Relaxed structures from a DFT study of randomly placed Al vacancies in RhAl (Pm-3m); 11.8 per 100 lattice sites, or 24% of the Al sites

They can include metastable forms, forms that only their symmetry keeps from distorting, and reference structures, such as a clean host or a free molecule. Many lattices were held, and may come from another functional. Learned potentials proposed many of the starting structures, and made any amorphous part.

A periodic cell (81 Al and 106 Rh atoms), relaxed in PBEsol with the lattice free:
187
Lattice="-0.0308 -11.6295 5.7896 2.9188 -5.8552 -11.6756 14.5567 2.9481 2.8993" pbc="T T T"
Al 4.292 -7.355 -10.18
Rh 2.856 -8.801 -8.717
Rh 5.783 -8.737 -8.74
Rh 5.802 -5.857 -8.721
Rh 8.745 -5.856 -8.718
Rh 11.622 -5.863 -8.725
Rh 2.946 -5.834 -8.676
Al 4.251 -13.046 -7.351
Al 7.306 -10.168 -7.294
Al 10.185 -7.321 -7.254
Al 13.232 -7.32 -7.285
Al 13.171 -4.413 -7.321
Al 16.029 -4.384 -7.297
Al 7.298 -4.347 -7.252
Al 4.296 -10.168 -7.226
Al 7.202 -7.296 -7.221
Al 10.16 -4.368 -7.234
Al 4.428 -4.432 -7.13
Rh 5.798 -14.555 -5.879
Rh 2.838 -14.53 -5.898
Rh 2.797 -11.679 -5.888
Rh 5.781 -11.662 -5.864
Rh 8.763 -11.616 -5.874
Rh 11.613 -11.564 -5.888
Rh 17.341 -8.625 -5.892
Rh 11.693 -2.909 -5.852
Rh 14.621 -2.895 -5.855
Rh 2.879 -8.788 -5.824
Rh 11.656 -8.767 -5.847
Rh 14.667 -8.78 -5.764
Rh 5.766 -8.726 -5.817
Rh 8.715 -8.733 -5.826
Rh 14.65 -5.88 -5.827
Rh 8.702 -5.838 -5.782
Rh 11.687 -5.846 -5.831
Rh 2.975 -2.994 -5.779
Rh 8.732 -2.868 -5.768
Rh 5.933 -5.822 -5.682
Rh 2.591 -5.534 -5.617
Rh 5.936 -2.954 -5.611
Al 4.228 -7.206 -4.554
Al 4.309 -16.029 -4.44
Al 7.249 -16.035 -4.399
Al 4.263 -13.097 -4.412
Al 7.342 -13.08 -4.419
Al 13.007 -13.025 -4.435
Al 7.209 -10.183 -4.406
Al 10.177 -10.195 -4.406
Al 13.173 -7.394 -4.363
Al 10.177 -7.31 -4.394
Al 13.194 -4.378 -4.414
Al 10.187 -4.332 -4.415
Al 13.151 -1.417 -4.434
Al 16.137 -4.333 -4.313
Rh 14.708 -8.941 -3.073
Rh 2.912 -5.63 -3.069
Rh 5.792 -5.618 -3.14
Rh 8.661 -2.832 -3.1
Rh 11.616 -14.569 -2.973
Rh 14.563 -14.556 -3.008
Rh 8.736 -14.542 -2.964
Rh 2.921 -11.683 -2.964
Rh 5.764 -11.666 -2.984
Rh 11.581 -11.625 -2.982
Rh 14.582 -11.564 -3.02
Rh 2.881 -8.685 -3.012
Rh 5.768 -8.683 -3.043
Rh 8.684 -8.734 -2.964
Rh 14.615 -5.851 -2.967
Rh 8.689 -5.802 -3.024
Rh 11.661 -5.821 -2.961
Rh 11.641 -2.873 -3
Rh 14.626 -2.866 -2.983
Rh 2.937 -14.581 -2.88
Rh 5.786 -14.553 -2.942
Rh 8.761 -11.643 -2.947
Rh 11.627 -8.786 -2.942
Rh 5.591 -3.048 -2.901
Rh 3.089 -2.996 -2.782
Al 13.133 -13.058 -1.571
Al 4.335 -10.183 -1.601
Al 13.175 -7.366 -1.574
Al 1.49 -7.199 -1.587
Al 7.18 -7.215 -1.648
Al 4.343 -7.121 -1.648
Al 7.26 -4.309 -1.577
Al 10.121 -4.288 -1.565
Al 13.17 -4.323 -1.568
Al 7.189 -13.109 -1.462
Al 10.177 -13.077 -1.499
Al 16.039 -13.033 -1.476
Al 1.478 -10.199 -1.527
Al 7.298 -10.243 -1.512
Al 13.088 -10.237 -1.534
Al 10.155 -7.304 -1.549
Al 16.041 -7.312 -1.529
Al 1.437 -4.356 -1.488
Al 7.195 -1.487 -1.545
Al 10.147 -1.432 -1.537
Al 13.129 -1.441 -1.496
Al 1.431 -1.521 -1.449
Rh 14.644 -2.852 -0.163
Rh 5.747 -11.669 -0.08
Rh 11.595 -11.633 -0.054
Rh 14.62 -11.62 -0.056
Rh 14.584 -8.774 -0.059
Rh 5.779 -8.704 -0.094
Rh 8.693 -8.723 -0.076
Rh 11.618 -8.739 -0.063
Rh 5.786 -5.769 -0.085
Rh 8.706 -5.784 -0.078
Rh 11.628 -5.798 -0.087
Rh 14.569 -5.813 -0.093
Rh 5.756 -2.884 -0.084
Rh 11.64 -2.869 -0.067
Rh 8.723 -11.702 0
Rh 2.892 -11.642 -0.016
Rh 2.898 -8.687 -0.047
Rh 2.927 -5.762 -0.042
Rh 2.92 -2.882 -0.016
Rh 8.685 -2.866 -0.043
Rh 5.864 -0.058 0.014
Rh 2.903 -0.019 0.006
Rh 8.65 -0.032 0.005
Rh 11.667 -0.006 0.004
Rh 14.491 -0.033 0.039
Al 13.109 -7.287 1.345
Al 13.151 -4.271 1.32
Al 4.347 -13.103 1.403
Al 7.209 -10.255 1.398
Al 4.355 -10.184 1.433
Al 10.128 -10.207 1.379
Al 13.121 -10.215 1.409
Al 16.108 -10.213 1.42
Al 10.135 -7.265 1.423
Al 1.388 -7.17 1.406
Al 4.381 -7.239 1.44
Al 7.25 -7.249 1.372
Al 1.353 -4.301 1.408
Al 4.355 -4.294 1.442
Al 7.226 -4.264 1.412
Al 10.182 -4.293 1.426
Al 10.145 -1.424 1.445
Al 7.258 1.431 1.45
Al 1.481 -13.259 1.519
Al 1.442 -10.213 1.462
Al 4.412 -1.451 1.461
Al 10.213 1.424 1.472
Rh 8.653 -11.646 2.84
Rh 11.606 -11.635 2.831
Rh 11.647 -5.791 2.838
Rh 14.552 -5.787 2.84
Rh 11.707 -2.845 2.837
Rh 14.501 -2.823 2.809
Rh 14.407 0.019 2.829
Rh 2.898 -11.659 2.927
Rh 5.801 -11.686 2.862
Rh 14.625 -11.679 2.862
Rh 2.886 -8.697 2.898
Rh 5.829 -8.721 2.886
Rh 8.677 -8.723 2.884
Rh 11.619 -8.723 2.873
Rh 14.557 -8.727 2.878
Rh 2.88 -5.773 2.896
Rh 5.832 -5.775 2.891
Rh 8.707 -5.765 2.864
Rh 5.854 -2.871 2.936
Rh 8.686 -2.865 2.904
Rh 11.741 -0.026 2.866
Rh 14.522 2.927 2.891
Al 13.088 -10.224 4.321
Al 13.061 -7.234 4.349
Al 13.085 -4.285 4.329
Al 1.403 -10.166 4.365
Al 4.45 -10.246 4.374
Al 10.067 -10.221 4.366
Al 4.365 -7.234 4.369
Al 7.29 -7.217 4.392
Al 10.164 -7.234 4.387
Al 10.195 -4.272 4.354
Rh 5.839 -8.708 5.799
Rh 8.662 -8.72 5.816
Rh 11.625 -8.735 5.799
Rh 14.513 -8.731 5.798
Rh 14.524 -5.752 5.777
Rh 11.63 -5.739 5.813
Al 13.057 -7.227 7.23

A periodic cell (81 Al and 106 Rh atoms), relaxed in PBEsol with the lattice free:
187
Lattice="-2.9356 11.6634 5.8093 2.9367 -5.8459 11.6475 14.5413 2.8756 0.012" pbc="T T T"
Rh 14.545 2.863 0.082
Al 4.252 1.502 1.44
Al 7.314 1.491 1.432
Al 7.244 4.418 1.441
Al 10.179 4.405 1.431
Al 13.187 4.428 1.483
Rh 11.65 2.898 2.833
Rh 2.926 -0.018 2.905
Rh 5.802 0.015 2.886
Rh 2.848 2.919 2.909
Rh 5.798 2.92 2.888
Rh 8.712 2.938 2.917
Rh 14.594 2.914 2.882
Rh 5.771 5.837 2.919
Rh 8.701 5.854 2.949
Rh 11.654 5.856 2.936
Rh 0.028 3.011 3.018
Rh 2.889 5.835 2.958
Rh -0.192 5.902 3.067
Al 13.102 1.427 4.244
Al 10.226 1.453 4.308
Al 4.383 -1.483 4.365
Al 1.458 -1.439 4.386
Al 1.491 1.474 4.398
Al 4.366 1.493 4.426
Al 7.25 1.466 4.421
Al 10.216 4.337 4.36
Al 13.105 4.329 4.357
Al 4.305 4.354 4.36
Al 1.509 7.269 4.359
Al 7.178 7.282 4.439
Al 10.208 7.294 4.42
Al 7.202 4.376 4.471
Al 7.223 10.155 4.497
Al 10.14 10.191 4.481
Rh 0.003 5.696 5.67
Rh 5.79 -0.022 5.84
Rh 8.767 -0.02 5.837
Rh 11.665 -0.033 5.807
Rh 14.548 -0.042 5.832
Rh -0.019 2.914 5.807
Rh 11.677 2.872 5.835
Rh 11.707 5.783 5.815
Rh 3.09 5.901 5.843
Rh -0.061 8.626 5.814
Rh 2.922 8.692 5.815
Rh 11.719 8.72 5.762
Rh -0.039 11.617 5.818
Rh 2.855 11.66 5.819
Rh 2.973 -0.004 5.871
Rh 2.952 2.941 5.852
Rh 8.743 2.905 5.862
Rh 14.543 2.877 5.863
Rh 5.79 2.951 5.924
Rh 5.666 5.825 5.918
Rh 8.723 5.786 5.858
Rh 5.727 8.679 5.881
Rh 8.711 8.737 5.898
Rh 5.801 11.644 5.881
Rh 11.589 11.525 5.954
Rh 8.659 11.625 6.052
Al 1.519 4.369 7.21
Al 1.433 7.154 7.248
Al 1.428 10.116 7.225
Al 1.549 -1.46 7.322
Al 10.233 -1.494 7.29
Al 7.21 -1.435 7.327
Al 7.209 1.429 7.32
Al 13.113 1.446 7.313
Al 1.475 1.497 7.294
Al 10.268 4.385 7.314
Al 7.244 7.244 7.279
Al 13.102 7.209 7.288
Al 10.247 7.291 7.266
Al 13.096 10.005 7.315
Al -1.491 10.186 7.274
Al 4.359 10.175 7.277
Al 10.219 1.421 7.355
Rh 8.711 11.65 8.533
Rh 3.064 2.908 8.647
Rh 5.662 2.927 8.568
Rh 5.779 5.726 8.584
Rh 2.989 -2.957 8.723
Rh 5.76 -2.947 8.701
Rh 8.732 -2.926 8.739
Rh 3.12 -0.014 8.702
Rh 5.602 -0.026 8.71
Rh 8.717 2.876 8.723
Rh 14.582 2.904 8.732
Rh 2.975 5.739 8.672
Rh 8.751 5.808 8.719
Rh -0.001 8.687 8.725
Rh 2.91 8.689 8.694
Rh 5.797 8.717 8.677
Rh 8.755 8.709 8.666
Rh 11.627 11.599 8.699
Rh 5.8 11.691 8.699
Rh 14.58 -0.057 8.766
Rh 8.726 -0.011 8.775
Rh 11.681 -0.039 8.786
Rh 11.663 2.887 8.762
Rh 0.033 2.959 8.762
Rh 0.031 5.704 8.797
Rh 11.678 5.852 8.803
Rh 11.615 8.625 8.81
Al 7.286 10.185 10.044
Al 1.623 1.514 10.122
Al 7.076 1.503 10.128
Al 7.196 4.322 10.092
Al 4.407 7.208 10.133
Al 7.263 7.226 10.121
Al 10.142 10.163 10.088
Al 4.371 -4.441 10.223
Al 10.245 -1.464 10.214
Al 16.013 -1.518 10.242
Al 1.596 -1.424 10.154
Al 7.123 -1.449 10.165
Al 13.131 1.439 10.21
Al 4.33 4.309 10.214
Al 10.159 4.336 10.175
Al 13.123 4.379 10.154
Al 1.522 7.153 10.163
Al 13.076 10.125 10.187
Al 4.352 10.215 10.161
Rh 3.014 -2.89 11.643
Rh 5.744 -2.921 11.645
Rh 8.714 -2.931 11.623
Rh 2.961 0.037 11.624
Rh 5.708 0.011 11.616
Rh 8.697 0.009 11.576
Rh 11.667 0.012 11.629
Rh 14.586 -0.006 11.639
Rh 8.677 2.873 11.602
Rh 11.639 2.888 11.628
Rh 14.629 2.936 11.626
Rh -0.013 5.738 11.594
Rh 2.917 5.738 11.643
Rh 8.69 5.784 11.616
Rh 11.62 5.837 11.59
Rh 14.593 5.831 11.559
Rh 0.013 8.73 11.624
Rh 2.897 8.722 11.622
Rh 5.807 8.734 11.639
Rh 8.721 8.706 11.597
Rh 11.615 8.658 11.602
Rh 11.692 -2.922 11.65
Rh 14.558 -2.938 11.722
Rh 2.929 2.873 11.662
Rh 5.769 2.976 11.724
Rh 5.826 5.761 11.671
Al 7.225 -1.421 13.047
Al 10.167 1.441 13.043
Al 13.137 4.362 13.04
Al 1.427 7.215 13.045
Al 7.214 1.437 13.09
Al 4.292 1.461 13.149
Al 13.163 1.492 13.131
Al 16.065 1.468 13.101
Al 1.483 4.26 13.068
Al 10.122 4.323 13.07
Al 4.317 7.218 13.084
Al 7.285 7.225 13.104
Al 10.161 7.231 13.06
Al 13.089 7.195 13.101
Al 10.188 10.14 13.125
Al 13.093 10.11 13.081
Al 4.316 -1.393 13.202
Rh 5.843 2.954 14.493
Rh 2.878 5.739 14.543
Rh 5.797 5.762 14.525
Rh 2.833 2.828 14.579
Rh 8.68 2.867 14.56
Rh 11.63 2.897 14.576
Rh 14.641 2.948 14.596
Rh 14.539 5.716 14.595
Rh -0.014 5.759 14.567
Rh 8.734 5.763 14.566
Rh 11.62 5.758 14.582
Rh 8.743 8.699 14.579
Rh 11.626 8.672 14.596
Al 4.333 4.27 15.974
Al 7.29 4.318 16.02
Al 7.279 7.22 16.005
Al 4.303 7.265 15.957
Al 1.395 4.247 16.07
Al 10.211 7.232 16.11
Al 13.08 7.175 16.168

A periodic cell (81 Al and 106 Rh atoms), relaxed in PBEsol with the lattice free:
187
Lattice="-0.0034 -5.8101 11.6499 -8.7333 8.7173 5.8285 -11.6454 -8.72 -2.9115" pbc="T T T"
Al -10.215 -7.221 -1.476
Rh -14.46 -5.877 -0.132
Rh -11.63 -5.662 -0.079
Rh -11.661 -8.65 -0.016
Rh -8.797 -5.741 -0.019
Rh -8.752 -2.954 -0.004
Rh -5.812 -2.929 0.014
Al -15.985 -4.489 1.411
Al -1.424 -1.416 1.403
Al -13.031 -7.155 1.531
Al -10.215 -7.146 1.476
Al -13.106 -4.461 1.521
Al -7.314 -4.39 1.504
Al -4.296 -4.372 1.482
Al -13.057 -1.558 1.471
Al -10.199 -1.503 1.464
Al -7.304 -1.455 1.456
Al -4.341 -1.414 1.459
Rh -5.852 2.836 2.849
Rh -8.773 -8.7 2.92
Rh -5.819 -5.809 2.933
Rh -17.46 -3.012 2.879
Rh -14.585 -2.962 2.924
Rh -11.58 -2.985 2.925
Rh -8.735 -2.965 2.948
Rh -5.813 -2.913 2.916
Rh -2.867 -2.883 2.921
Rh -17.493 -0.006 2.914
Rh -14.544 -0.015 2.93
Rh -11.646 0.01 2.909
Rh -8.707 0.058 2.897
Rh -5.827 0.074 2.867
Rh -2.856 0.09 2.865
Rh -11.626 -8.645 2.985
Rh -8.851 -5.674 3.027
Rh -8.672 2.99 2.962
Rh -14.596 -5.874 3.054
Rh -11.519 -5.786 3.076
Al -18.966 -1.526 4.332
Al -7.261 -1.43 4.344
Al -4.319 -1.353 4.324
Al -10.214 1.535 4.347
Al -4.335 1.491 4.342
Al -13.07 -10.201 4.406
Al -10.198 -10.198 4.369
Al -7.333 -7.232 4.356
Al -13.086 -4.359 4.396
Al -4.363 -4.354 4.361
Al -16.082 -1.521 4.35
Al -13.071 -1.458 4.357
Al -10.166 -1.443 4.355
Al -1.434 -1.364 4.423
Al -16.004 1.489 4.364
Al -7.284 1.55 4.435
Al -13.067 4.349 4.364
Rh -14.599 -5.884 5.713
Rh -11.597 -5.883 5.704
Rh -14.578 -8.714 5.807
Rh -11.644 -8.701 5.789
Rh -8.771 -8.724 5.81
Rh -8.78 -5.799 5.756
Rh -5.821 -5.808 5.793
Rh -17.494 -2.957 5.84
Rh -14.58 -2.922 5.801
Rh -11.581 -2.904 5.81
Rh -8.745 -2.926 5.756
Rh -5.819 -2.898 5.785
Rh -2.905 -2.894 5.833
Rh -17.498 0.013 5.829
Rh -14.577 0.01 5.819
Rh -11.63 0.029 5.793
Rh -8.756 0.01 5.826
Rh -5.81 0.04 5.846
Rh -14.551 2.908 5.828
Rh -11.595 2.966 5.817
Rh -8.786 3.049 5.79
Rh -8.815 5.696 5.79
Rh -11.603 5.791 5.847
Rh -11.595 -11.69 5.85
Rh -2.901 0.061 5.904
Rh -5.761 2.929 5.884
Al -13.097 -7.261 7.219
Al -16.008 -4.414 7.236
Al -13.093 -4.432 7.203
Al -7.315 -4.357 7.208
Al -10.2 -4.345 7.237
Al -13.043 -1.465 7.242
Al -13.055 1.488 7.233
Al -13.119 -10.192 7.285
Al -10.267 -10.213 7.332
Al -16.02 -7.256 7.305
Al -10.223 -7.254 7.274
Al -7.308 -7.251 7.267
Al -4.352 -7.295 7.286
Al -4.39 -4.358 7.301
Al -1.399 -4.38 7.289
Al -18.978 -1.465 7.257
Al -16.045 -1.482 7.31
Al -7.336 -1.461 7.299
Al -4.397 -1.437 7.285
Al -16.102 1.537 7.309
Al -10.128 1.5 7.303
Al -7.303 1.499 7.281
Al -7.298 4.343 7.316
Rh -11.624 -14.472 8.742
Rh -8.804 -11.628 8.724
Rh -8.764 -8.729 8.734
Rh -5.814 -8.725 8.733
Rh -17.534 -5.766 8.737
Rh -5.828 -5.795 8.747
Rh -17.534 -2.985 8.725
Rh -20.337 -2.946 8.747
Rh -14.536 -2.943 8.724
Rh -11.674 -2.932 8.718
Rh -8.771 -2.89 8.715
Rh -14.57 0.003 8.724
Rh -11.589 -0.011 8.696
Rh -5.819 -0.006 8.743
Rh -11.573 2.924 8.749
Rh -5.754 2.9 8.662
Rh -8.772 5.803 8.743
Rh -14.555 -8.743 8.771
Rh -11.663 -8.749 8.776
Rh -14.53 -5.819 8.771
Rh -11.671 -5.802 8.762
Rh -8.752 -5.809 8.754
Rh -2.919 -5.777 8.755
Rh -5.849 -2.907 8.754
Rh -2.932 -2.949 8.752
Rh -8.758 -0.027 8.753
Rh -8.752 2.967 8.771
Rh -11.749 -11.552 8.93
Al -7.309 1.486 10.116
Al -7.322 -10.191 10.155
Al -16.102 -7.269 10.202
Al -13.071 -7.32 10.232
Al -10.199 -7.293 10.231
Al -7.263 -7.267 10.231
Al -16.016 -4.368 10.214
Al -10.247 -4.32 10.215
Al -7.294 -4.307 10.184
Al -16.067 -1.526 10.191
Al -13.085 -1.461 10.191
Al -10.188 -1.462 10.183
Al -4.387 -1.55 10.244
Al -13.007 1.437 10.15
Al -10.156 4.347 10.209
Al -4.343 -7.189 10.272
Al -1.405 -4.317 10.253
Rh -11.601 -8.857 11.643
Rh -14.551 -8.774 11.638
Rh -14.526 -5.824 11.644
Rh -14.514 -2.928 11.629
Rh -8.701 -2.891 11.631
Rh -14.557 -0.009 11.639
Rh -8.735 -0.002 11.593
Rh -5.859 -0.033 11.607
Rh -8.664 2.951 11.64
Rh -17.539 -5.79 11.68
Rh -11.664 -5.797 11.662
Rh -8.74 -5.782 11.671
Rh -5.83 -5.735 11.699
Rh -2.932 -5.674 11.684
Rh -5.783 -3.077 11.687
Rh -17.548 -2.978 11.664
Rh -2.903 -2.998 11.734
Rh -11.703 -2.903 11.653
Rh -11.63 0.009 11.653
Rh -11.618 2.899 11.653
Al -7.267 -1.501 13.034
Al -16.009 -7.265 13.076
Al -16.041 -4.348 13.121
Al -13.094 -4.328 13.141
Al -10.13 -4.268 13.132
Al -15.998 -1.505 13.065
Al -10.243 -1.475 13.124
Al -4.374 -1.516 13.093
Al -7.313 1.427 13.124
Al -10.107 1.467 13.104
Rh -14.531 -2.902 14.571
Rh -11.684 -2.875 14.59
Rh -8.742 -0.073 14.607
Rh -5.853 -0.068 14.579
Rh -11.645 -0.003 14.581
Rh -8.664 2.952 14.602
Al -10.195 1.48 16.017
Al -7.314 1.38 16.081
